Relaxed point defects in Ag2CdGeTe2Se2 (C2)

Each is one defect in a periodic cell, named by the atoms that it adds and removes. Nearby atoms may have rearranged, and its site needn't be the most stable one. Unless it was free, the lattice is the bulk crystal's, which may come from another functional.

One Ag vacancy (Ag15Cd8Ge8Se16Te16), relaxed in r2SCAN:
63
Lattice="-8.8985 0 8.9662 4.4492 -11.9333 -4.4831 22.1205 0 -4.6101" pbc="T T T"
Ge 19.919 -8.907 -6.781
Te 20.213 -10.539 -4.794
Te 11.138 -10.336 -4.609
Cd 13.3 -6.073 -4.571
Te 15.487 -10.391 -4.456
Ag 17.679 -6.117 -4.544
Te 19.849 -4.387 -4.493
Te 6.629 -10.351 -4.439
Ag 19.922 -8.971 -2.536
Ge 19.881 -2.86 -2.374
Ge 6.618 -8.889 -2.284
Ge 15.502 -8.889 -2.326
Ag 11.06 -8.793 -2.305
Se 4.599 -7.573 -2.264
Se 17.522 -7.573 -2.346
Se 8.602 -7.515 -2.282
Se 13.518 -7.515 -2.328
Ge 11.06 -2.877 -2.305
Ag 15.725 -2.777 -2.306
Se 9.032 -1.583 -2.317
Se 13.089 -1.583 -2.294
Se 18.022 -1.381 -2.193
Ag 2.199 -8.971 -2.075
Te 6.634 -10.391 -0.154
Te 15.492 -10.351 -0.171
Te 11.091 -4.4 -0.18
Ag 4.441 -6.117 -0.066
Ag 13.265 -6.12 -0.083
Te 2.271 -4.387 -0.117
Ag 8.842 -0.157 -0.111
Cd 4.444 -0.14 -0.099
Cd 13.374 -0.051 -0.079
Te 10.983 -10.336 -0.001
Cd 0 -6.073 0
Cd 8.821 -6.073 -0.039
Te 15.413 -4.366 -0.024
Te 6.577 -4.345 0.017
Ag 0 -0.131 0
Te 1.907 -10.539 0.184
Se 13.018 -7.542 2.129
Ag 11.001 -2.868 2.141
Se 13.422 -1.569 2.136
Ge 2.202 -8.907 2.171
Ag 6.611 -8.867 2.178
Se 0.204 -7.542 2.227
Se 4.2 -7.539 2.164
Se 9.022 -7.539 2.192
Ag 2.221 -2.868 2.215
Ge 6.611 -2.888 2.178
Se -0.2 -1.569 2.221
Se 4.623 -1.53 2.187
Se 8.599 -1.53 2.169
Te 6.645 -4.345 4.34
Ag -0.043 -6.12 4.439
Te -2.191 -4.366 4.38
Cd -0.152 -0.051 4.435
Cd -4.449 -6.066 4.483
Te 2.131 -4.4 4.536
Ag 4.38 -0.157 4.467
Cd 8.778 -0.14 4.455
Se -4.8 -1.381 6.549
Ge -6.659 -2.86 6.73
Ag -2.503 -2.777 6.662
